Relaxed surfaces of Ba3MgSi2O8 (P-3m1)

Miller indices refer to the conventional cell with roughly a = 5.6 Å, c = 7.3 Å. A slab's termination, or an adsorbate's site, needn't be the most stable one. Unless it was free, the lattice is the bulk crystal's, which may come from another functional.

A (11-20) slab (12 Ba, 4 Mg, 32 O and 8 Si atoms), relaxed in r2SCAN:
56
Lattice="7.2861 0 0 0 9.7275 0 0 0 26.8817" pbc="T T F"
O 6.04 0.997 7.946
O 1.246 8.73 7.946
Ba 1.335 1.353 8.809
Ba 5.951 8.375 8.809
Si 5.412 1.854 9.15
Si 1.874 7.874 9.15
O 3.808 2.092 9.191
O 6.14 3.351 9.234
O 1.146 6.376 9.234
O 3.478 7.636 9.191
Mg 0 4.864 9.604
Ba 3.643 4.864 9.636
O 5.912 0.982 10.526
O 1.375 8.746 10.526
O 1.342 3.969 10.706
O 5.944 5.759 10.706
Mg 0 0 11.914
O 1.339 1.642 11.984
Si 1.912 3.182 12.034
Si 5.374 6.546 12.034
O 5.947 8.085 11.984
Ba 3.643 0 12.051
Ba 6.04 3.213 12.084
O 3.511 3.284 12.101
O 3.775 6.444 12.101
Ba 1.246 6.514 12.084
O 1.237 3.939 13.345
O 6.049 5.788 13.345
O 6.049 0.924 13.537
O 1.237 8.803 13.537
O 3.775 1.58 14.78
Ba 1.246 1.651 14.798
Si 5.374 1.682 14.848
Ba 3.643 4.864 14.831
Si 1.912 8.045 14.848
O 3.511 8.147 14.78
Ba 6.04 8.077 14.798
O 5.947 3.222 14.898
O 1.339 6.506 14.898
Mg 0 4.864 14.968
O 5.944 0.895 16.175
O 1.342 8.832 16.175
O 1.375 3.882 16.355
O 5.912 5.846 16.355
Ba 3.643 0 17.245
Mg 0 0 17.278
O 1.146 1.513 17.648
O 6.14 8.215 17.648
O 3.478 2.772 17.69
Si 1.874 3.01 17.732
Si 5.412 6.718 17.732
O 3.808 6.956 17.69
Ba 5.951 3.511 18.073
Ba 1.335 6.217 18.073
O 1.246 3.867 18.935
O 6.04 5.861 18.935

A (10-11) slab (18 Ba, 6 Mg, 48 O and 12 Si atoms), relaxed in r2SCAN with the first 38 atoms held:
84
Lattice="9.1994 0 0 -3.4286 10.6963 0 0 0 27.9358" pbc="T T F"
O 2.225 3.662 11.832
O 0.511 9.01 11.832
Ba 3.057 0.98 11.919
Ba -0.543 2.775 11.945
Ba 1.343 6.328 11.919
Ba -2.258 8.123 11.945
Ba 5.056 4.569 11.971
Ba 3.341 9.918 11.971
O 5.888 1.887 12.059
O 4.174 7.235 12.059
O 7.051 5.209 13.37
O 5.337 10.557 13.37
Si 5.564 1.784 13.676
Si 3.85 7.132 13.676
O 5.077 0.232 13.973
O 1.322 1.819 13.963
O 4.266 2.763 13.973
Mg 2.342 3.7 13.968
O 0.419 4.637 13.963
O 3.362 5.58 13.973
O -0.392 7.167 13.963
O 2.551 8.111 13.973
Mg 0.628 9.048 13.968
O -1.296 9.985 13.963
Si 0.834 0.267 14.259
Si -0.88 5.616 14.259
O 6.832 2.19 14.565
O 5.118 7.538 14.565
O 0.511 0.164 15.877
O -1.204 5.512 15.877
Ba 3.341 1.071 16.017
Ba -0.371 2.83 15.964
Ba 5.227 4.624 15.991
Ba 1.627 6.419 16.017
Ba -2.086 8.178 15.964
Ba 3.513 9.973 15.991
O 2.459 3.737 16.104
O 0.745 9.085 16.104
O 0.287 0.106 7.954
Ba -0.652 2.944 8.035
Ba -2.29 7.926 8.042
O -1.551 5.403 8.07
Ba 2.69 0.86 8.492
O 1.456 3.216 9.249
O -0.378 8.926 9.254
Si 5.494 10.613 9.491
Si 7.185 5.253 9.631
O 7.681 0.976 9.771
O 6.77 3.651 9.85
O 5.106 9.032 9.771
O 5.932 6.322 9.868
O 4.778 0.05 9.984
O 3.91 2.728 9.981
O 3.114 5.327 10.016
O 2.207 8.176 10.022
Mg 5.804 1.853 10.1
Mg 3.988 7.177 10.065
Si 2.648 3.791 10.2
Si 0.929 9.15 10.2
O 0.966 0.325 10.49
O -0.868 5.588 10.72
O 3.838 7.16 17.216
O 5.433 1.726 17.445
Si 2.041 3.597 17.735
Si 0.322 8.956 17.736
Mg 0.594 0.198 17.836
O 0.763 4.571 17.914
Mg -1.018 5.57 17.871
O -0.144 7.42 17.92
O 1.621 2.001 17.952
O -0.94 10.019 17.955
O 6.237 6.425 18.067
O 5.399 9.096 18.086
O 7.917 1.075 18.165
O 7.064 3.715 18.164
Si 4.984 7.495 18.305
Si 6.675 2.135 18.445
O 3.348 3.821 18.682
O 1.514 9.531 18.687
Ba 3.709 1.191 19.444
Ba 5.26 4.821 19.894
O 4.521 7.344 19.866
Ba 3.622 9.803 19.901
O 6.112 1.945 19.982

A (0001) slab (12 Ba, 4 Mg, 32 O and 8 Si atoms), relaxed in r2SCAN with the first 26 atoms held:
56
Lattice="5.6162 0 0 0 9.7275 0 0 0 30.3722" pbc="T T F"
O 1.479 0.854 12.831
O 4.137 0.854 12.831
Ba 0 3.242 12.805
O 2.808 3.156 12.831
O 1.329 5.718 12.831
O 4.287 5.718 12.831
O 0 8.019 12.831
Ba 2.808 8.106 12.805
Si 2.808 1.621 13.447
Si 0 6.485 13.447
O 2.808 1.621 15.048
O 0 6.485 15.048
Ba 0 0 15.186
Ba 2.808 4.864 15.186
O 0 3.242 15.324
O 2.808 8.106 15.324
Si 0 3.242 16.925
Si 2.808 8.106 16.925
O 0 1.708 17.541
O 1.329 4.01 17.541
O 4.287 4.01 17.541
O 2.808 6.572 17.541
O 1.479 8.873 17.541
O 4.137 8.873 17.541
Ba 2.808 1.621 17.568
Ba 0 6.485 17.568
O 2.808 8.791 8.118
Ba 0 0.154 8.166
O 0 2.683 8.156
Si 2.808 8.264 9.642
Si 0 3.145 9.688
O 2.808 6.688 10.125
Ba 0 6.415 10.248
Ba 2.808 1.709 10.299
O 1.297 3.978 10.275
O 4.32 3.978 10.275
O 1.446 8.912 10.336
O 4.17 8.912 10.336
O 0 1.679 10.476
Mg 2.808 4.87 11.432
Mg 0 9.722 11.632
Mg 2.808 4.869 18.74
Mg 0 9.721 18.94
O 2.808 3.185 19.896
O 1.362 5.68 20.036
O 4.254 5.68 20.036
O 1.511 0.886 20.097
O 4.105 0.886 20.097
Ba 0 3.155 20.073
Ba 2.808 8.176 20.124
O 0 7.904 20.247
Si 2.808 1.719 20.684
Si 0 6.328 20.73
O 2.808 2.181 22.216
Ba 2.808 4.71 22.207
O 0 5.8 22.254

A (01-11) slab (18 Ba, 6 Mg, 48 O and 12 Si atoms), relaxed in r2SCAN with the first 30 atoms held:
84
Lattice="9.1994 0 0 3.4286 10.6963 0 0 0 27.9358" pbc="T T F"
Mg 3.429 1.85 11.945
Mg 5.143 7.198 11.945
Ba 6.142 3.929 12.593
Ba 7.856 9.277 12.593
O 7.919 0.41 12.696
O 5.352 1.233 12.651
O 9.633 5.759 12.696
O 7.066 6.581 12.651
O 2.408 0.623 13.371
O 3.312 3.441 13.371
O 4.123 5.971 13.371
O 5.026 8.789 13.371
Si 6.651 0.817 13.585
Si 8.365 6.165 13.585
Ba 9.743 2.775 13.968
Ba 11.457 8.123 13.968
Si 3.635 4.732 14.351
Si 5.349 10.081 14.351
O 6.974 2.109 14.565
O 7.878 4.926 14.565
O 8.689 7.457 14.565
O 9.592 10.274 14.565
O 2.367 5.139 15.24
O 4.081 10.487 15.24
Ba 4.144 1.621 15.343
O 4.934 4.316 15.285
Ba 5.858 6.969 15.343
O 6.648 9.664 15.285
Mg 6.857 3.7 15.991
Mg 8.572 9.048 15.991
O 4.076 4.546 8.392
O 5.312 10.059 8.439
Mg 3.552 10.656 8.432
O 7.507 8.478 8.537
Ba 2.709 2.337 8.616
Ba 4.248 7.169 8.597
O 6.599 3.755 9.235
O 9.078 1.573 9.324
O 11.599 9.493 9.292
O 10.835 6.957 9.39
Si 6.58 9.461 9.377
O 9.894 4.085 9.498
Si 5.13 4.234 9.594
Ba 8.253 6.231 9.793
O 3.742 0.122 10.146
Ba 6.466 1.034 10.19
Si 11.06 8.278 10.29
Si 9.417 2.823 10.372
O 4.4 3.042 10.53
O 5.162 5.629 10.516
O 5.885 8.527 10.569
O 1.629 2.309 11.13
O 9.807 8.794 11.144
Ba 2.42 5.135 11.233
O 3.147 7.887 11.277
Ba 4.193 10.422 11.399
O 8.298 2.994 11.504
O 3.702 7.904 16.432
Ba 7.807 0.476 16.537
O 8.854 3.01 16.659
Ba 9.581 5.763 16.702
O 2.194 2.104 16.792
O 10.371 8.588 16.806
O 6.115 2.371 17.367
O 6.838 5.269 17.42
O 7.6 7.855 17.406
Si 0.941 2.619 17.646
Si 11.782 8.075 17.564
Ba 5.534 9.864 17.746
O 4.829 0.079 17.79
Ba 3.747 4.667 18.143
Si 6.87 6.664 18.342
O 11.306 6.813 18.438
O 10.365 3.941 18.545
Si 5.42 1.437 18.559
O 9.601 1.404 18.643
O 12.122 9.324 18.612
O 5.402 7.143 18.701
Ba 7.752 3.728 19.339
Ba 9.291 8.56 19.319
O 4.494 2.419 19.399
Mg 8.448 0.242 19.504
O 6.688 0.839 19.497
O 7.925 6.352 19.544

A (10-12) slab (12 Ba, 4 Mg, 32 O and 8 Si atoms), relaxed in r2SCAN with the first 26 atoms held:
56
Lattice="5.6162 0 0 0 12.1537 0 0 0 28.2139" pbc="T T F"
Ba 2.808 3.827 11.715
O 0 3.773 11.788
Si 0 10.19 12.097
O 1.329 11.173 12.13
O 4.287 11.173 12.13
Mg 2.808 0.475 12.649
Ba 0 6.552 12.649
O 1.329 1.931 13.168
O 4.287 1.931 13.168
Si 0 2.914 13.201
O 0 9.331 13.51
Ba 2.808 9.277 13.583
O 2.808 5.337 13.732
O 0 3.874 14.482
Ba 0 12.088 14.631
O 2.808 12.034 14.704
Si 2.808 6.297 15.013
O 1.479 7.28 15.046
O 4.137 7.28 15.046
Ba 2.808 2.659 15.565
Mg 0 8.736 15.565
O 1.479 10.192 16.084
O 4.137 10.192 16.084
Si 2.808 11.175 16.117
O 2.808 5.438 16.426
Ba 0 5.385 16.499
O 2.808 0.563 8.38
Ba 0 7.649 8.803
O 2.808 7.944 8.99
Si 2.808 1.891 9.295
O 1.472 2.853 9.354
O 4.144 2.853 9.354
Mg 0 4.201 9.821
Ba 2.808 10.556 9.886
O 1.425 5.915 10.122
O 4.192 5.915 10.122
Si 2.808 6.838 10.217
Ba 0 1.059 10.566
O 0 9.391 10.68
O 2.808 1.154 10.815
O 2.808 7.639 11.637
O 0 1.572 16.576
O 0 8.057 17.399
O 2.808 11.974 17.534
Ba 2.808 8.153 17.648
Si 0 2.373 17.997
O 1.383 3.296 18.092
O 4.233 3.296 18.092
Ba 0 10.808 18.328
Mg 2.808 5.01 18.393
O 1.336 6.358 18.86
O 4.28 6.358 18.86
Si 0 7.32 18.919
O 0 1.268 19.224
Ba 2.808 1.562 19.411
O 0 8.648 19.834

A (11-22) slab (15 Ba, 5 Mg, 40 O and 10 Si atoms), relaxed in r2SCAN with the first 32 atoms held:
70
Lattice="9.1994 0 0 0 9.7275 0 0 0 28.9756" pbc="T T F"
O 8.547 3.242 12.179
Ba 8.656 0 12.264
Mg 4.056 4.864 12.264
O 8.766 6.485 12.348
O 2.225 0.854 12.53
O 2.133 5.718 12.649
Ba 5.056 1.621 13.034
O 5.077 6.572 13.05
Si 0.834 6.485 13.326
Si 5.564 8.106 13.426
Ba 1.343 3.242 13.718
O 1.322 8.019 13.701
O 4.266 8.873 14.103
O 4.174 4.01 14.222
O 6.832 8.106 14.403
Mg 2.342 0 14.488
Ba 6.942 4.864 14.488
O 7.051 1.621 14.572
O 0.511 5.718 14.754
O 0.419 0.854 14.873
O 3.362 1.708 15.274
Ba 3.341 6.485 15.258
Si 8.319 1.621 15.55
Si 3.85 3.242 15.65
O 8.807 3.156 15.925
Ba 8.828 8.106 15.942
O 2.551 4.01 16.327
O 2.459 8.873 16.446
O 5.118 3.242 16.627
Ba 5.227 0 16.712
Mg 0.628 4.864 16.712
O 5.337 6.485 16.796
O 4.547 5.608 7.917
Ba 4.935 3.477 9.076
Si 3.974 6.547 9.075
O 2.386 6.84 9.233
O 4.895 7.925 9.443
O 7.536 3.997 9.81
O 1.235 1.762 10.205
Ba 1.012 4.482 10.18
Mg 5.487 9.673 10.261
O 3.853 0.91 10.456
O 4.268 5.606 10.455
Ba 6.722 6.36 10.737
O 6.791 1.566 10.806
Si 2.542 1.662 11.1
Si 7.28 3.126 11.173
Ba 2.938 8.083 11.409
O 3.053 3.183 11.502
O 5.994 3.879 11.911
O 5.957 8.856 12.003
O 7.926 0.871 16.973
O 7.889 5.849 17.064
O 1.631 6.544 17.473
Ba 1.746 1.644 17.567
Si 6.603 6.601 17.803
Si 2.142 8.066 17.876
Ba 7.161 3.368 18.239
O 7.092 8.161 18.169
O 0.416 4.122 18.521
O 0.832 8.817 18.52
Mg 8.397 0.055 18.715
Ba 3.672 5.245 18.796
O 3.449 7.966 18.771
O 6.348 5.731 19.165
O 8.989 1.803 19.532
O 2.298 2.888 19.743
Si 0.71 3.181 19.9
Ba 8.948 6.251 19.9
O 0.137 4.119 21.059

A (01-12) slab (12 Ba, 4 Mg, 32 O and 8 Si atoms), relaxed in r2SCAN with the first 22 atoms held:
56
Lattice="5.6162 0 0 0 12.1537 0 0 0 27.2929" pbc="T T F"
Si 0 8.417 11.768
Mg 0 0 12.189
O 0 2.14 12.182
Ba 2.808 2.054 12.151
Ba 2.808 6.077 12.189
O 0 10.014 12.195
Ba 2.808 10.1 12.226
Si 0 3.736 12.609
O 0 7.457 13.05
O 1.329 3.981 13.561
O 4.287 3.981 13.561
O 1.479 12.065 13.732
O 4.137 12.065 13.732
O 2.808 8.589 14.243
Si 2.808 0.156 14.684
Ba 0 1.839 15.142
O 2.808 1.753 15.111
Mg 2.808 3.893 15.104
Ba 0 5.947 15.067
O 2.808 6.032 15.097
Ba 0 9.97 15.104
Si 2.808 7.629 15.525
O 4.11 4.317 8.104
O 3.791 0.303 8.319
O 1.382 4.188 8.321
Si 2.789 4.596 8.97
Ba 5.593 6.075 9.11
Ba 0.062 10.512 9.124
Ba 5.377 2.444 9.18
O 2.753 6.29 9.236
O 2.826 10.165 9.273
Mg 2.809 8.185 9.643
Si 3.037 11.822 9.566
O 1.582 0.151 10.182
O 2.98 3.879 10.436
O 1.287 8.2 10.787
O 4.321 8.18 10.799
O 4.135 11.978 10.804
O 0.065 4.752 11.366
O 2.743 11.294 15.927
O 4.289 4.068 16.489
O 1.521 7.846 16.506
O 4.103 7.866 16.494
O 5.444 0.014 16.857
O 1.226 3.742 17.111
Si 5.388 4.224 17.727
Mg 5.615 7.861 17.65
O 5.598 5.882 18.02
Ba 3.048 1.449 18.113
O 0.055 9.757 18.056
Ba 2.746 5.534 18.169
Ba 2.832 9.972 18.183
Si 0.019 11.45 18.323
O 4.633 3.59 18.974
O 1.426 11.858 18.971
O 4.314 11.729 19.189
